Relaxed point defects in CsBaI3 (Cmcm)

Each is one defect in a periodic cell, named by the atoms that it adds and removes. Nearby atoms may have rearranged, and its site needn't be the most stable one. Unless it was free, the lattice is the bulk crystal's, which may come from another functional.

I in place of one Ba atom (Ba9Cs10I31, charge +1), relaxed in r2SCAN+rVV10:
50
Lattice="0 0 12.7679 -12.5678 -7.8826 0 12.5678 -7.8826 0" pbc="T T T"
Ba -2.507 -7.907 0.052
Ba -7.532 -7.871 0.167
I -2.075 -13.734 0.467
I 4.99 -5.525 0.54
I -0.034 -5.6 0.648
I 2.859 -13.259 0.776
I -5.042 -5.718 0.859
I -0.05 -0.835 2.812
I -2.469 -9.269 3.145
I 7.702 -8.607 3.138
Cs -2.558 -3.835 3.088
Cs -5.07 -11.974 3.229
Cs 0.275 -11.813 3.181
I -7.781 -9.278 3.219
I 2.588 -8.69 3.223
Cs 2.468 -4.265 3.238
Cs 5.164 -11.532 3.284
I -5.046 -5.653 5.648
I -2.405 -13.468 5.722
I -0.077 -5.612 5.712
I 5.022 -5.579 5.823
I 2.515 -13.498 5.884
Ba -2.507 -7.942 6.247
Ba -7.548 -7.946 6.32
Ba 7.549 -7.823 6.445
Ba 0.001 -0.001 6.376
Ba 2.507 -7.833 6.509
I -5.025 -10.191 6.94
I -2.509 -2.272 6.872
I 0.077 -10.169 7.033
I 2.402 -2.305 7.029
I 5.048 -10.116 7.116
Cs -2.462 -11.499 9.523
I -2.585 -7.078 9.535
I 7.784 -6.487 9.543
Cs -5.155 -4.235 9.476
Cs 5.066 -3.799 9.529
I -7.699 -7.152 9.625
I 2.46 -6.507 9.611
Cs -0.277 -3.958 9.577
Cs 2.557 -11.929 9.671
I 0.063 -14.939 9.939
I 5.045 -10.054 11.895
I -2.857 -2.507 11.983
I 0.034 -10.174 12.115
I -4.994 -10.244 12.22
I 2.09 -2.038 12.285
Ba 7.532 -7.897 12.593
Ba 2.509 -7.866 12.705
I 0.004 -0.006 12.76

I in place of one Ba atom (Ba9Cs10I31, charge +3), relaxed in r2SCAN+rVV10:
50
Lattice="0 0 12.7679 -12.5678 -7.8826 0 12.5678 -7.8826 0" pbc="T T T"
Ba -2.458 -7.914 0.004
Ba 7.306 -7.808 -0.001
I -0.008 -0.07 0.025
I -2.087 -13.758 0.529
I 4.878 -5.419 0.511
I 2.108 -13.816 0.569
I -0.03 -5.572 0.644
I -4.978 -5.546 0.574
I -0.036 -0.951 2.856
I 7.942 -8.87 3.118
I -7.973 -8.904 3.156
I -2.621 -8.909 3.203
I 2.658 -8.904 3.161
Cs 5.2 -11.662 3.311
Cs 0.02 -11.64 3.332
Cs -2.525 -4.142 3.276
Cs 2.476 -4.143 3.28
Cs -5.197 -11.639 3.354
I -2.475 -13.464 5.748
I 5.062 -5.662 5.725
I 2.459 -13.459 5.767
I -5.064 -5.65 5.765
I -0.004 -5.658 5.759
Ba -0.005 -15.75 6.37
Ba -7.593 -7.883 6.393
Ba -2.527 -7.875 6.405
Ba 2.522 -7.901 6.37
Ba 7.586 -7.9 6.371
I -5.054 -10.118 7.035
I -0.012 -10.124 7.012
I 5.054 -10.127 7.016
I -2.449 -2.306 6.951
I 2.442 -2.3 6.983
Cs -0.019 -4.102 9.416
Cs 5.167 -4.116 9.395
Cs -2.468 -11.677 9.476
Cs 2.496 -11.652 9.498
Cs -5.211 -4.109 9.46
I -7.964 -6.9 9.644
I 7.951 -6.882 9.611
I -2.637 -6.833 9.601
I 2.6 -6.842 9.561
I 0.063 -14.96 9.967
I -4.918 -10.341 12.201
I -0.007 -10.254 12.153
I 4.965 -10.239 12.184
I 2.113 -2.114 12.304
I -2.163 -2.045 12.254
Ba 2.426 -7.882 12.744
Ba -7.347 -7.972 12.764

I in place of one Ba atom (Ba9Cs10I31, charge -1), relaxed in r2SCAN+rVV10:
50
Lattice="0 0 12.7679 -12.5678 -7.8826 0 12.5678 -7.8826 0" pbc="T T T"
Ba -7.629 -7.612 0.021
Ba -2.575 -7.979 0.078
Ba 2.533 -7.964 0.079
Ba 7.541 -7.561 0.085
I -2.754 -13.098 0.581
I 2.724 -13.103 0.571
I 4.884 -5.521 0.783
I -0.026 -5.813 0.932
I -4.971 -5.643 0.908
Cs -0.012 -12.366 2.941
I -2.339 -9.208 3.239
I 2.321 -9.223 3.22
I -7.538 -8.922 3.155
I 7.488 -8.903 3.195
Cs 2.375 -3.723 3.234
Cs -5.104 -11.764 3.274
Cs 5.083 -11.765 3.258
Cs -2.417 -3.752 3.304
I -0.049 -0.79 3.27
I 0.03 -5.688 5.645
I 2.561 -13.402 5.717
I -4.937 -5.615 5.673
I 4.966 -5.623 5.666
I -2.541 -13.388 5.773
Ba 2.53 -7.977 6.35
Ba -7.532 -7.809 6.339
Ba -2.49 -7.956 6.384
Ba 7.575 -7.816 6.374
Ba 0.019 -15.628 6.527
I 5.091 -10.155 7.017
I 2.553 -2.229 7.035
I -5.061 -10.134 7.051
I -2.504 -2.236 7.095
I 0.015 -10.116 7.252
Cs 0.07 -4.177 9.229
I -7.485 -6.736 9.528
Cs 5.057 -3.954 9.453
Cs -5.052 -3.909 9.468
Cs -2.52 -11.864 9.644
Cs 2.555 -11.8 9.645
I 2.651 -6.882 9.591
I -2.603 -6.791 9.613
I 7.504 -6.796 9.571
I 0.064 -14.583 9.706
I -0.013 -10.058 11.963
I -5.247 -9.973 11.958
I 5.229 -9.984 12.031
I 2.765 -2.335 12.059
I -0.134 -1.998 12.229
I -2.986 -2.444 12.318

I in place of one Ba atom (Ba9Cs10I31, charge +2, atomic moments summing to 0.7 μB), relaxed in r2SCAN+rVV10:
50
Lattice="0 0 12.7679 -12.5678 -7.8826 0 12.5678 -7.8826 0" pbc="T T T"
Ba -2.484 -7.907 -0.001
Ba 7.389 -7.831 0
I -0.011 -0.035 0.012
I -2.091 -13.754 0.479
I 2.104 -13.803 0.512
I -5.025 -5.561 0.601
I -0.028 -5.583 0.644
I 4.938 -5.475 0.571
I 7.803 -8.934 3.136
I 2.608 -8.95 3.174
I -7.827 -8.939 3.175
I -2.582 -8.938 3.2
I -0.033 -1.197 3.194
Cs -5.145 -11.699 3.336
Cs 0.006 -11.71 3.304
Cs 5.143 -11.725 3.311
Cs -2.513 -4.11 3.289
Cs 2.472 -4.094 3.3
I -2.501 -13.467 5.695
I 2.496 -13.468 5.709
I 5.05 -5.654 5.732
I -5.055 -5.643 5.759
I -0.005 -5.647 5.763
Ba -7.592 -7.887 6.398
Ba -2.525 -7.887 6.403
Ba 2.518 -7.895 6.374
Ba 7.587 -7.898 6.364
Ba -0.004 -0.002 6.38
I -5.053 -10.132 7.037
I 0 -10.137 7.006
I 5.048 -10.135 7.02
I -2.499 -2.315 7.041
I 2.488 -2.312 7.051
Cs 5.131 -4.078 9.422
Cs -2.467 -11.725 9.465
Cs 2.487 -11.699 9.481
Cs -5.155 -4.058 9.46
Cs -0.014 -4.036 9.454
I 0.027 -14.644 9.589
I -7.816 -6.858 9.628
I 7.809 -6.859 9.592
I -2.592 -6.803 9.592
I 2.555 -6.814 9.566
I -0.001 -10.228 12.142
I -4.961 -10.305 12.167
I 4.995 -10.224 12.152
I 2.079 -2.073 12.316
I -2.131 -2.027 12.287
Ba -7.416 -7.963 12.766
Ba 2.455 -7.883 12.753

I in place of one Ba atom (Ba9Cs10I31, charge -2, atomic moments summing to 0.7 μB), relaxed in r2SCAN+rVV10:
50
Lattice="0 0 12.7679 -12.5678 -7.8826 0 12.5678 -7.8826 0" pbc="T T T"
Ba 7.635 -7.77 0.026
Ba -2.569 -8.016 0.057
Ba 2.54 -7.965 0.067
I -2.791 -13.169 0.564
I 2.764 -13.214 0.55
I -0.038 -5.829 0.809
I -5.02 -5.909 1.145
I 4.985 -5.822 1.127
Cs -0.007 -12.43 2.879
Cs 2.222 -3.545 2.976
Cs -2.317 -3.605 3.082
Cs 5.034 -11.789 3.219
I -2.263 -9.255 3.236
I 2.261 -9.258 3.221
I -7.526 -8.974 3.176
I 7.48 -8.949 3.215
Cs -5.043 -11.783 3.265
I -0.072 -0.53 3.51
I -4.961 -5.567 5.64
I 4.977 -5.589 5.641
I 0.021 -5.537 5.628
I -2.545 -13.343 5.838
I 2.554 -13.349 5.796
Ba 2.482 -7.857 6.302
Ba -7.558 -7.797 6.32
Ba -2.46 -7.842 6.319
Ba 7.581 -7.803 6.36
Ba 0.014 -15.545 6.741
I 5.032 -10.052 6.986
I -5.015 -10.04 6.987
I 2.514 -2.193 7.035
I -2.481 -2.198 7.091
I 0.005 -10.036 7.237
Cs -5.093 -3.95 9.302
Cs 5.109 -3.976 9.276
I -7.51 -6.755 9.51
Cs -2.518 -11.81 9.61
Cs 2.544 -11.782 9.615
I -2.543 -6.791 9.587
I 2.575 -6.832 9.575
I 7.526 -6.785 9.555
Cs 0.033 -3.926 9.64
I 0.032 -14.479 9.872
I -5.156 -10.016 11.82
I 5.126 -10.003 11.896
I 0.007 -10.134 12.008
I 3.105 -2.675 12.001
I -3.233 -2.734 12.173
I -0.105 -1.748 12.579
Ba -7.67 -7.809 12.735

Cs in place of one I atom (Ba10Cs11I29, charge +2), relaxed in r2SCAN+rVV10:
50
Lattice="0 0 12.7679 -12.5678 -7.8826 0 12.5678 -7.8826 0" pbc="T T T"
Ba -7.649 -7.821 0.056
Ba 7.652 -7.823 0.056
Cs 0.006 -5.074 0.176
I -2.468 -13.341 0.701
I 2.468 -13.341 0.704
I -4.876 -5.792 0.693
I 4.875 -5.794 0.69
I 0.002 -1.549 2.913
I -7.392 -8.875 3.229
I 7.397 -8.874 3.229
I -2.412 -8.591 3.221
I 2.412 -8.59 3.222
Cs -4.993 -11.77 3.309
Cs 4.994 -11.768 3.312
Cs 0 -11.568 3.277
Cs -2.836 -3.962 3.372
Cs 2.839 -3.961 3.373
I -2.497 -13.48 5.644
I 2.498 -13.481 5.644
I 0.001 -5.533 5.635
I -5.034 -5.542 5.905
I 5.035 -5.542 5.905
Ba 0 -0.031 6.003
Ba -7.504 -7.834 6.44
Ba 7.504 -7.834 6.44
Ba -2.483 -7.773 6.593
Ba 2.484 -7.772 6.594
I -2.559 -2.223 6.835
I 2.559 -2.223 6.839
I 0 -10.107 7.106
I -4.959 -10.091 7.17
I 4.959 -10.092 7.168
Cs -0.001 -3.47 9.125
I -0.009 -15.04 9.371
Cs -2.461 -12.053 9.442
Cs 2.459 -12.055 9.441
Cs -4.88 -3.955 9.482
Cs 4.884 -3.955 9.482
I -7.405 -6.79 9.646
I 7.406 -6.79 9.646
I -2.135 -6.596 9.896
I 2.14 -6.595 9.897
I 0 -10.083 12.039
I -5.454 -10.474 12.144
I 5.455 -10.475 12.143
I -2.415 -2.291 12.063
I 2.418 -2.289 12.058
Ba 0.001 -15.608 12.717
Ba -2.936 -8.463 12.66
Ba 2.937 -8.466 12.66

Cs in place of one I atom (Ba10Cs11I29, charge +1, atomic moments summing to 0.2 μB), relaxed in r2SCAN+rVV10:
50
Lattice="0 0 12.7679 -12.5678 -7.8826 0 12.5678 -7.8826 0" pbc="T T T"
Ba -7.44 -7.829 0.033
Ba 7.443 -7.83 0.033
Cs 0 -4.534 0.036
Ba -2.475 -8.264 0.077
Ba 2.475 -8.264 0.078
I -4.785 -5.687 0.673
I 4.788 -5.689 0.671
I -2.58 -13.481 0.802
I 2.584 -13.481 0.805
I -0.001 -1.528 2.822
I -7.557 -8.996 3.19
I 7.559 -8.997 3.19
Cs -5.071 -11.811 3.252
Cs 5.073 -11.812 3.252
Cs 0 -11.612 3.282
I -2.617 -8.83 3.414
I 2.616 -8.832 3.415
Cs -2.701 -4.111 3.429
Cs 2.702 -4.111 3.427
I -2.53 -13.478 5.635
I 2.531 -13.479 5.634
I 0 -5.635 5.739
I -5.004 -5.566 5.932
I 5.004 -5.566 5.931
Ba 0.001 -0.013 5.944
Ba -7.492 -7.852 6.374
Ba 7.492 -7.852 6.374
Ba -2.501 -7.847 6.694
Ba 2.5 -7.846 6.693
I -2.553 -2.213 6.813
I 2.555 -2.214 6.812
I 0 -10.168 7.169
I -5.015 -10.14 7.16
I 5.014 -10.141 7.159
Cs 0.001 -3.484 9.082
I 0.004 -14.939 9.279
Cs -2.529 -12.044 9.492
Cs 2.531 -12.042 9.491
I -7.408 -6.83 9.59
I 7.409 -6.831 9.589
Cs -4.973 -3.925 9.563
Cs 4.973 -3.927 9.564
I -2.184 -6.524 9.881
I 2.181 -6.525 9.881
I -2.505 -2.033 11.818
I 2.509 -2.036 11.822
I 0.001 -10.515 11.994
I -5.116 -10.317 12.107
I 5.116 -10.316 12.106
Ba 0.002 -15.503 12.633

Cs in place of one Ba atom (Ba9Cs11I30, charge -1), relaxed in r2SCAN+rVV10:
50
Lattice="0 0 12.7679 -12.5678 -7.8826 0 12.5678 -7.8826 0" pbc="T T T"
I -2.68 -13.319 0.655
I 2.687 -13.318 0.66
I -5.071 -5.679 0.737
I 0.002 -5.65 0.705
I 5.073 -5.682 0.737
Cs 0 -11.937 3.055
Cs -5.063 -11.819 3.222
Cs 5.068 -11.81 3.225
I -7.532 -9.007 3.193
I -2.482 -9.023 3.191
I 2.479 -9.02 3.192
I 7.537 -9.005 3.198
Cs -2.545 -3.99 3.151
Cs 2.546 -3.991 3.151
I 0.001 -1.303 3.319
I -2.523 -13.487 5.637
I 2.523 -13.488 5.637
I -5.022 -5.625 5.692
I 0 -5.614 5.664
I 5.021 -5.626 5.696
Ba -7.565 -7.886 6.375
Ba -2.496 -7.884 6.379
Ba 2.496 -7.884 6.383
Ba 7.565 -7.885 6.381
Ba -0.001 -0.002 6.378
I -0.001 -10.154 7.099
I -5.02 -10.142 7.06
I 5.021 -10.145 7.067
I -2.524 -2.284 7.122
I 2.522 -2.284 7.117
I -0.003 -14.475 9.441
Cs -5.067 -3.956 9.535
Cs 5.071 -3.951 9.53
Cs -2.543 -11.783 9.607
Cs 2.544 -11.787 9.608
I -7.533 -6.767 9.56
I 7.534 -6.765 9.563
I -2.478 -6.744 9.568
I 2.483 -6.741 9.57
Cs 0.002 -3.829 9.701
I -5.07 -10.092 12.025
I 0.003 -10.119 12.046
I 5.073 -10.091 12.025
I -2.687 -2.452 12.095
I 2.689 -2.451 12.094
Ba -7.622 -7.884 12.761
Ba -2.538 -7.884 12.763
Ba 2.543 -7.885 12.763
Ba 7.627 -7.885 12.764
Cs 0.006 -0.006 12.764

Ba in place of one I atom (Ba11Cs10I29, charge +1, atomic moments summing to 0.6 μB), loosely relaxed in r2SCAN+rVV10:
50
Lattice="0 0 12.7679 -12.5678 -7.8826 0 12.5678 -7.8826 0" pbc="T T T"
Ba 2.546 -7.921 0.018
Ba -12.336 -7.811 0.038
I -2.465 -2.155 0.039
I -4.994 -5.64 0.519
I 2.666 -13.418 0.644
I 0.037 -5.642 0.589
I 4.956 -5.524 0.697
I -2.501 -13.498 0.806
Cs 5.109 -12.025 3.198
Cs -5.106 -11.656 3.187
Cs 0.086 -11.726 3.191
I 2.629 -9.058 3.191
I -7.645 -8.841 3.192
I -2.511 -8.811 3.192
I 6.888 -8.811 3.19
Ba 10.28 -8.201 3.19
Cs -2.535 -4.619 3.194
Cs 2.398 -3.829 3.189
I -2.504 -13.496 5.572
I 2.665 -13.421 5.75
I 4.952 -5.525 5.681
I 0.038 -5.643 5.794
I -4.993 -5.645 5.866
Ba -12.34 -7.808 6.347
I -2.469 -2.149 6.341
Ba -7.477 -7.934 6.444
Ba 2.545 -7.922 6.364
Ba 7.414 -7.802 6.39
Ba -2.465 -7.956 6.475
I 0.038 -10.238 7.028
I -4.978 -10.242 7.064
I 5.048 -10.148 7.133
I 2.564 -2.314 7.071
I -0.158 -14.732 9.577
Cs -2.456 -11.771 9.58
Cs 2.498 -11.845 9.576
I 2.529 -6.846 9.574
I 7.75 -6.799 9.574
I -7.507 -6.716 9.576
I -2.482 -6.654 9.576
Cs 5.069 -4.033 9.575
Cs -4.971 -3.856 9.572
Cs 0.07 -3.916 9.578
I 5.047 -10.147 12.009
I -4.978 -10.236 12.086
I 0.036 -10.233 12.123
I 2.571 -2.309 12.076
Ba -2.466 -7.95 12.679
Ba -7.475 -7.927 12.709
Ba 7.416 -7.807 12.757

Ba in place of one I atom (Ba11Cs10I29, charge -1, atomic moments summing to 0.5 μB), loosely relaxed in r2SCAN+rVV10:
50
Lattice="0 0 12.7679 -12.5678 -7.8826 0 12.5678 -7.8826 0" pbc="T T T"
Ba -7.508 -7.956 0.01
Ba 7.517 -7.939 0
Ba -2.347 -7.891 0.271
Ba 2.357 -7.86 0.27
I -2.465 -13.63 0.702
I 2.484 -13.637 0.701
I -5.077 -5.67 0.693
I 5.089 -5.649 0.698
Cs 5.009 -11.857 3.032
Cs -4.989 -11.85 3.031
I -0.027 -1.505 2.972
Cs 0.009 -11.753 3.079
I -7.504 -9.062 3.208
I 7.539 -9.09 3.186
Cs 2.615 -4.159 3.221
Cs -2.616 -4.206 3.25
I -2.559 -8.942 3.533
I 2.573 -8.942 3.52
I -2.556 -13.436 5.593
I 2.555 -13.444 5.594
I -0.002 -5.632 5.801
I -4.982 -5.54 5.901
I 4.976 -5.526 5.881
Ba -0.006 -15.699 5.964
Ba -7.459 -7.819 6.339
Ba 7.452 -7.811 6.31
Ba -2.488 -7.819 6.75
Ba 2.488 -7.812 6.737
I -2.6 -2.164 6.728
I 2.581 -2.166 6.725
I -4.994 -10.086 7.291
I 0.003 -10.138 7.334
I 4.996 -10.077 7.27
Cs -0.012 -3.303 8.992
I 0.008 -14.951 9.301
I 7.566 -6.844 9.545
I -7.581 -6.848 9.565
Cs -5.09 -3.963 9.63
Cs 5.074 -3.966 9.637
Cs -2.451 -11.975 9.739
Cs 2.464 -11.964 9.733
I 2.162 -6.362 9.849
I -2.199 -6.369 9.853
I -2.647 -2.362 11.952
I 2.659 -2.395 12.038
I -4.921 -10.15 12.071
I 4.921 -10.132 12.073
I 0.016 -10.33 12.154
Ba -0.014 -4.674 12.278
Ba 0.009 -0.171 12.604

Ba in place of one I atom (Ba11Cs10I29, charge -3), relaxed in r2SCAN+rVV10:
50
Lattice="0 0 12.7679 -12.5678 -7.8826 0 12.5678 -7.8826 0" pbc="T T T"
Ba -7.574 -7.863 0.006
Ba 7.596 -7.912 0.044
I -2.557 -13.337 0.282
Ba -0.067 -0.158 0.312
I 2.524 -13.502 0.683
I 0.053 -5.659 0.744
I -5.002 -5.668 0.782
I 5.039 -5.619 0.779
Cs 0.089 -11.943 3.199
Cs 5.02 -11.864 3.188
Cs -5.008 -11.838 3.169
I 7.545 -9.151 3.186
I -2.44 -9.114 3.189
I -7.457 -9.008 3.191
I 2.489 -9.028 3.192
Ba 10.452 -7.039 3.202
Cs -2.378 -3.874 3.2
Cs 2.439 -3.812 3.193
I -5.006 -5.715 5.568
I 0.068 -5.716 5.606
I 5.072 -5.655 5.558
I 2.508 -13.516 5.706
I -2.53 -13.307 6.1
Ba -0.103 -0.18 6.059
Ba 7.661 -7.934 6.343
Ba -7.598 -7.873 6.379
Ba -2.471 -7.896 6.4
Ba 2.636 -7.899 6.417
I 2.557 -2.334 7.03
I 5.042 -10.235 7.079
I -2.554 -2.451 7.145
I -5.027 -10.098 7.155
I 0.059 -10.098 7.211
I 0.06 -15.028 9.569
Cs -2.491 -12 9.584
Cs 2.468 -12.014 9.581
I 7.343 -6.863 9.57
I -7.408 -6.774 9.574
I -2.45 -6.639 9.573
I 2.416 -6.613 9.571
Cs 5.037 -3.903 9.599
Cs -5.044 -3.844 9.61
Cs 0.026 -3.633 9.605
I 0.04 -10.097 11.932
I -5.008 -10.093 12.007
I -2.573 -2.383 12.037
I 4.994 -10.211 12.061
I 2.567 -2.3 12.122
Ba 2.59 -7.88 12.738
Ba -2.473 -7.872 12.755

Ba in place of one I atom (Ba11Cs10I29, charge +2, atomic moments summing to 0.2 μB), loosely relaxed in r2SCAN+rVV10:
50
Lattice="0 0 12.7679 -12.5678 -7.8826 0 12.5678 -7.8826 0" pbc="T T T"
Ba 2.535 -7.953 0.015
I -2.434 -2.126 0.134
I 0.045 -5.663 0.533
I -4.99 -5.639 0.51
I 4.933 -5.524 0.627
I 2.697 -13.392 0.68
I -2.495 -13.559 0.893
Cs 5.178 -11.919 3.191
Cs -5.162 -11.68 3.192
Cs 0.116 -11.674 3.188
I 2.678 -9.013 3.192
I -7.763 -8.928 3.198
I -2.539 -8.84 3.191
I 6.884 -8.55 3.191
Ba 10.249 -8.288 3.187
Cs -2.497 -4.765 3.193
Cs 2.401 -3.956 3.194
I -2.493 -13.557 5.479
I 2.699 -13.392 5.696
I 4.934 -5.523 5.76
I 0.045 -5.663 5.853
I -4.988 -5.639 5.874
I -2.433 -2.125 6.241
Ba 2.537 -7.955 6.371
Ba -7.47 -7.937 6.398
Ba -12.28 -7.727 6.423
Ba -2.473 -7.975 6.455
Ba 7.371 -7.764 6.525
I -4.987 -10.256 7.003
I 0.034 -10.273 6.965
I 5.082 -10.183 7.094
I 2.531 -2.287 7.058
I -0.213 -14.53 9.571
Cs 2.515 -11.76 9.574
Cs -2.452 -11.514 9.576
I -7.772 -6.889 9.582
I 2.725 -6.941 9.577
I -2.469 -6.754 9.575
I 7.872 -6.55 9.575
Cs -5.134 -4.13 9.577
Cs 0.177 -4.087 9.576
Cs 5.047 -3.926 9.577
I 5.076 -10.18 12.052
I 2.53 -2.287 12.101
I -4.988 -10.256 12.151
I 0.034 -10.267 12.182
Ba 7.367 -7.766 12.624
Ba -2.474 -7.973 12.696
Ba -12.282 -7.726 12.717
Ba -7.471 -7.94 12.765

Ba in place of one I atom (Ba11Cs10I29, charge -2, atomic moments summing to 0.4 μB), loosely relaxed in r2SCAN+rVV10:
50
Lattice="0 0 12.7679 -12.5678 -7.8826 0 12.5678 -7.8826 0" pbc="T T T"
Ba 2.617 -7.859 0.001
Ba 7.708 -7.912 0.071
I -2.407 -13.196 0.248
Ba -0.047 -0.223 0.272
I 2.497 -13.517 0.57
I 0.046 -5.635 0.733
I -4.998 -5.648 0.751
I 5.072 -5.622 0.754
Cs -5.033 -11.783 3.118
Cs 0.105 -11.835 3.136
Cs 4.858 -12.09 3.216
I 7.217 -9.31 3.207
I -2.438 -9.025 3.198
I 2.517 -9.001 3.205
I -7.43 -8.941 3.187
Ba 10.043 -7.008 3.165
Cs -2.406 -3.777 3.208
Cs 2.478 -3.816 3.229
I -5.036 -5.696 5.625
I 5.174 -5.661 5.625
I 0.085 -5.692 5.666
I 2.408 -13.534 5.785
I -2.509 -13.115 6.018
Ba -0.189 -0.213 6.098
Ba 7.791 -8.01 6.352
Ba -7.627 -7.873 6.388
Ba -2.48 -7.864 6.412
Ba 2.688 -7.873 6.416
I 2.552 -2.351 7.014
I 5.07 -10.233 7.084
I -5.059 -10.048 7.15
I 0.102 -10.043 7.162
I -2.514 -2.574 7.228
Cs -2.441 -11.914 9.547
I 0.012 -15.039 9.558
Cs 2.453 -12.034 9.574
I 7.461 -6.866 9.564
I -7.406 -6.817 9.569
I -2.431 -6.693 9.59
I 2.438 -6.689 9.587
Cs 5.072 -3.968 9.559
Cs -5.081 -3.901 9.627
Cs 0.083 -3.74 9.643
I -2.54 -2.439 11.946
I 5.017 -10.157 12.041
I -5.018 -10.08 11.998
I 0.081 -10.067 12.014
I 2.637 -2.337 12.158
Ba -7.548 -7.853 12.758
Ba -2.476 -7.869 12.758

Ba in place of one Cs atom (Ba11Cs9I30, charge +1), relaxed in r2SCAN+rVV10:
50
Lattice="0 0 12.7679 -12.5678 -7.8826 0 12.5678 -7.8826 0" pbc="T T T"
Ba -2.517 -7.941 0.079
Ba 2.522 -7.942 0.083
I -4.964 -5.623 0.702
I 0.002 -5.647 0.731
I 4.972 -5.621 0.706
I -2.406 -13.468 0.922
I 2.408 -13.471 0.92
Ba 0.005 -12.039 3.196
Cs -5.165 -11.808 3.191
Cs 5.175 -11.812 3.19
I -2.293 -9.375 3.181
I 2.306 -9.38 3.184
I -7.549 -8.865 3.188
I 7.555 -8.867 3.188
Cs -2.478 -3.814 3.189
Cs 2.484 -3.812 3.184
I 0.002 -0.916 3.191
I -2.405 -13.47 5.465
I 2.41 -13.473 5.464
I 0.007 -5.652 5.641
I -4.966 -5.626 5.679
I 4.974 -5.621 5.675
Ba -2.515 -7.944 6.284
Ba 2.526 -7.944 6.286
Ba -7.571 -7.804 6.402
Ba 7.576 -7.802 6.401
Ba 0.002 -0.015 6.478
I 0.005 -10.283 6.813
I -5.103 -10.147 7.012
I 5.111 -10.148 7.012
I -2.519 -2.257 7.101
I 2.525 -2.257 7.095
I 0.002 -14.385 9.574
Cs -2.486 -11.522 9.567
Cs 2.494 -11.522 9.568
I -2.451 -7.07 9.565
I 2.461 -7.07 9.569
I -7.738 -6.602 9.572
I 7.743 -6.598 9.572
Cs 0.005 -4.097 9.569
Cs -4.963 -4.028 9.571
Cs 4.968 -4.028 9.572
I -2.522 -2.254 12.037
I 2.527 -2.248 12.035
I -5.103 -10.146 12.128
I 5.109 -10.148 12.125
I 0.002 -10.276 12.314
Ba -7.57 -7.8 12.744
Ba 7.574 -7.801 12.743
Ba -0.001 -0.012 12.671
